Relaxed structures: P-4m2 Si3Ge(210) [diamond structure (310)] on P21/c As2S3(010)

2 cells of Si3Ge(210) on 2 of As2S3(010), with [1-20] along [100]; the film is strained by +4.4% and −1.6% in the plane and −1.1% along its normal. The learned potential PET-MAD placed the film on the substrate, for up to three pairs of terminations. DFT then relaxed up to 6 Å on each side of the interface, with the rest of the substrate held and the rest of the film rigid, and the same atoms of each slab alone.

The interface (As32Ge26H12S48Si78), relaxed in r2SCAN+rVV10:
196
Lattice="8.5155 0 0 -0.0884 11.4716 0 0 0 56" pbc="T T F"
S 0.107 9.723 6.982
S 4.365 9.723 6.982
S 0.158 4.653 7.077
S 4.416 4.653 7.077
As 1.598 11.314 7.659
As 5.856 11.314 7.659
As 1.663 3.079 7.759
As 5.921 3.079 7.759
S 2.47 7.175 7.982
S 6.727 7.175 7.982
S 0.378 1.438 8.704
S 4.636 1.438 8.704
As 3.77 5.612 9.019
As 8.028 5.612 9.019
As 3.75 8.818 8.96
As 8.007 8.818 8.96
S 2.23 10.385 9.607
S 6.487 10.385 9.607
S 2.284 4.006 9.733
S 6.541 4.006 9.733
S 2.025 7.484 11.79
S 6.282 7.484 11.79
S 2.08 1.14 11.97
S 6.338 1.14 11.97
As 0.55 5.888 12.52
As 4.808 5.888 12.52
As 0.57 2.692 12.644
As 4.828 2.692 12.644
S 3.926 10.07 12.787
S 8.184 10.07 12.787
S 1.842 4.334 13.623
S 6.099 4.334 13.623
As 2.655 8.428 13.766
As 6.912 8.428 13.766
As 2.724 0.152 13.89
As 6.981 0.152 13.89
S 4.164 6.875 14.44
S 8.422 6.875 14.44
S 4.198 1.748 14.62
S 8.455 1.748 14.62
S -0.028 9.724 16.594
S 4.229 9.724 16.594
S 0.005 4.596 16.774
S 4.263 4.596 16.774
As 1.446 11.32 17.325
As 5.704 11.32 17.325
As 1.515 3.043 17.448
As 5.772 3.043 17.448
S 2.328 7.137 17.592
S 6.585 7.137 17.592
S 0.243 1.402 18.427
S 4.501 1.402 18.427
As 3.599 8.779 18.571
As 7.857 8.779 18.571
As 3.619 5.584 18.695
As 7.877 5.584 18.695
S 2.09 10.332 19.245
S 6.347 10.332 19.245
S 2.145 3.988 19.425
S 6.403 3.988 19.425
S 6.037 7.146 21.287
S 3.291 1.051 21.761
S 7.17 1.296 21.779
As 1.721 2.396 21.898
S 2.658 7.02 21.867
As 4.654 5.877 22.178
As 5.575 2.632 22.719
As 1.153 5.584 22.711
S 8.353 9.629 22.669
S 4.941 9.74 23.042
S 2.454 3.909 23.471
As 7.547 0.017 23.603
As 6.745 8.522 23.849
S 7.039 4.16 23.868
As 3.832 11.193 24.378
S 0.872 0.864 24.7
S 5.156 1.631 24.701
S 0.812 6.74 24.856
S 4.417 6.478 24.996
As 2.792 8.016 25.125
Si 6.864 4.009 25.997
Si 6.912 9.63 26.022
Si 8.494 0.1 26.514
Ge 4.763 10.504 26.598
Ge 4.694 4.847 26.728
Si 8.416 5.79 26.665
Si 2.871 3.247 27.071
Si 7.293 2.017 27.367
Si 3.037 9.018 27.396
Si 7.26 7.742 27.466
Si 5.486 0.72 28.226
Ge 1.385 4.758 28.234
Ge 1.291 10.532 28.181
Si 5.497 6.405 28.341
Si 3.778 2.117 29.022
Si 8.162 3.344 29.144
Si 3.771 7.712 29.203
Si 8.125 9.113 29.175
Si 2.182 0.59 29.91
Ge 6.351 10.643 29.898
Ge 6.418 4.84 29.958
Si 2.061 6.294 29.967
Si 0.46 1.951 30.85
Si 4.683 3.398 30.807
Si 4.664 9.175 30.832
Si 0.402 7.712 30.878
Si 7.241 0.594 31.686
Ge 2.979 4.864 31.672
Si 7.197 6.33 31.686
Ge 2.935 10.6 31.672
Si 5.541 1.996 32.549
Si 1.295 3.397 32.543
Si 5.497 7.732 32.549
Si 1.25 9.133 32.543
Si 3.835 0.594 33.397
Ge 8.088 4.864 33.382
Si 3.791 6.33 33.397
Ge 8.044 10.6 33.382
Si 2.135 1.996 34.259
Si 6.404 3.397 34.254
Si 2.091 7.732 34.259
Si 6.36 9.133 34.254
Si 0.429 0.594 35.107
Ge 4.682 4.864 35.093
Si 0.385 6.33 35.107
Ge 4.638 10.6 35.093
Si 7.244 1.996 35.969
Si 2.998 3.397 35.964
Si 7.2 7.732 35.969
Si 2.953 9.133 35.964
Si 5.538 0.594 36.818
Ge 1.276 4.864 36.803
Si 5.494 6.33 36.818
Ge 1.232 10.6 36.803
Si 3.838 1.996 37.68
Si 8.107 3.397 37.674
Si 3.794 7.732 37.68
Si 8.063 9.133 37.674
Si 2.132 0.594 38.528
Ge 6.385 4.864 38.514
Si 2.088 6.33 38.528
Ge 6.341 10.6 38.514
Si 0.432 1.996 39.39
Si 4.701 3.397 39.385
Si 0.387 7.732 39.39
Si 4.657 9.133 39.385
Si 7.241 0.594 40.238
Ge 2.979 4.864 40.224
Si 7.197 6.33 40.238
Ge 2.935 10.6 40.224
Si 5.541 1.996 41.101
Si 1.295 3.397 41.095
Si 5.497 7.732 41.101
Si 1.25 9.133 41.095
Si 3.835 0.594 41.949
Ge 8.088 4.864 41.934
Si 3.791 6.33 41.949
Ge 8.044 10.6 41.934
Si 2.139 2.005 42.809
Si 6.386 3.404 42.799
Si 2.095 7.74 42.809
Si 6.341 9.139 42.799
Si 0.44 0.602 43.655
Ge 4.673 4.859 43.655
Si 0.396 6.338 43.655
Ge 4.629 10.594 43.655
Si 7.241 2.002 44.501
Si 2.958 3.42 44.525
Si 7.197 7.737 44.501
Si 2.913 9.156 44.525
Si 5.557 0.597 45.35
Ge 1.216 4.872 45.376
Si 5.513 6.333 45.35
Ge 1.172 10.607 45.376
Si 3.789 1.92 46.149
Si 3.744 7.656 46.149
Si 8.033 3.418 46.219
Si 7.988 9.153 46.219
Si 2.081 0.614 47.065
Ge 6.429 4.965 47.08
Si 2.037 6.349 47.065
Ge 6.385 10.701 47.08
H 4.305 2.702 47.306
H 4.261 8.438 47.306
Si 0.642 2.264 47.933
H 5.311 4.314 47.879
Si 0.598 8 47.933
H 5.266 10.05 47.879
H 7.224 0.102 48.079
H 7.179 5.838 48.079
H 2.614 5.558 48.195
H 2.57 11.294 48.195
H 1.544 3.252 48.594
H 1.5 8.988 48.594
H 8.236 1.765 48.987
H 8.192 7.5 48.987

The strained slab of P-4m2 Si3Ge(210) [diamond structure (310)] alone (Ge26H12Si78), relaxed in r2SCAN+rVV10:
116
Lattice="8.5155 0 0 -0.0884 11.4716 0 0 0 35.84" pbc="T T F"
Si 6.881 3.925 6.155
Si 6.837 9.661 6.155
Si 8.133 5.599 7.244
Si 8.089 11.335 7.244
Ge 4.92 4.562 7.298
Ge 4.875 10.298 7.298
Si 2.952 3.215 7.487
Si 2.908 8.951 7.487
Si 7.3 2.067 7.663
Si 7.256 7.802 7.663
Si 5.516 0.755 8.582
Ge 1.412 4.788 8.581
Si 5.472 6.491 8.582
Ge 1.368 10.524 8.581
Si 3.783 2.095 9.437
Si 3.739 7.831 9.437
Si 8.173 3.349 9.476
Si 8.129 9.084 9.476
Si 2.154 0.599 10.292
Ge 6.398 4.861 10.258
Si 2.11 6.335 10.292
Ge 6.354 10.597 10.258
Si 0.45 1.967 11.205
Si 4.685 3.419 11.166
Si 0.406 7.703 11.205
Si 4.641 9.155 11.166
Si 7.234 0.598 12.026
Ge 2.972 4.868 12.012
Si 7.19 6.333 12.026
Ge 2.928 10.604 12.012
Si 5.534 2 12.889
Si 1.288 3.401 12.883
Si 5.49 7.736 12.889
Si 1.243 9.136 12.883
Si 3.828 0.598 13.737
Ge 8.081 4.868 13.722
Si 3.784 6.333 13.737
Ge 8.037 10.604 13.722
Si 2.128 2 14.599
Si 6.397 3.401 14.594
Si 2.084 7.736 14.599
Si 6.353 9.136 14.594
Si 0.422 0.598 15.447
Ge 4.675 4.868 15.433
Si 0.378 6.333 15.447
Ge 4.631 10.604 15.433
Si 7.237 2 16.31
Si 2.991 3.401 16.304
Si 7.193 7.736 16.31
Si 2.947 9.136 16.304
Ge 1.269 4.868 17.143
Ge 1.225 10.604 17.143
Si 5.531 0.598 17.158
Si 5.487 6.333 17.158
Si 3.831 2 18.02
Si 8.1 3.401 18.014
Si 3.787 7.736 18.02
Si 8.056 9.136 18.014
Si 2.125 0.598 18.868
Ge 6.378 4.868 18.854
Si 2.081 6.333 18.868
Ge 6.334 10.604 18.854
Si 0.425 2 19.73
Si 4.694 3.401 19.725
Si 0.381 7.736 19.73
Si 4.65 9.136 19.725
Si 7.234 0.598 20.579
Ge 2.972 4.868 20.564
Si 7.19 6.333 20.579
Ge 2.928 10.604 20.564
Si 5.534 2 21.441
Si 1.288 3.401 21.435
Si 5.49 7.736 21.441
Si 1.243 9.136 21.435
Si 3.828 0.598 22.289
Ge 8.081 4.868 22.275
Si 3.784 6.333 22.289
Ge 8.037 10.604 22.275
Si 2.132 2.008 23.149
Si 6.379 3.407 23.139
Si 2.088 7.744 23.149
Si 6.334 9.143 23.139
Si 0.433 0.606 23.995
Ge 4.666 4.862 23.995
Si 0.389 6.342 23.995
Ge 4.622 10.598 23.995
Si 7.234 2.005 24.841
Si 7.19 7.741 24.841
Si 2.951 3.424 24.865
Si 2.907 9.159 24.865
Si 5.551 0.601 25.69
Ge 1.209 4.875 25.716
Si 5.506 6.336 25.69
Ge 1.165 10.611 25.716
Si 3.782 1.924 26.489
Si 3.737 7.66 26.489
Si 8.026 3.421 26.559
Si 7.981 9.157 26.559
Si 2.074 0.617 27.405
Ge 6.423 4.969 27.42
Si 2.03 6.353 27.405
Ge 6.378 10.705 27.42
H 4.298 2.705 27.646
H 4.254 8.441 27.646
H 5.304 4.318 28.219
H 5.26 10.054 28.219
Si 0.636 2.268 28.273
Si 0.591 8.004 28.273
H 7.217 0.106 28.419
H 7.172 5.841 28.419
H 2.607 5.562 28.535
H 2.563 11.298 28.535
H 1.538 3.256 28.934
H 1.493 8.991 28.934
H 8.229 1.768 29.327
H 8.185 7.504 29.327
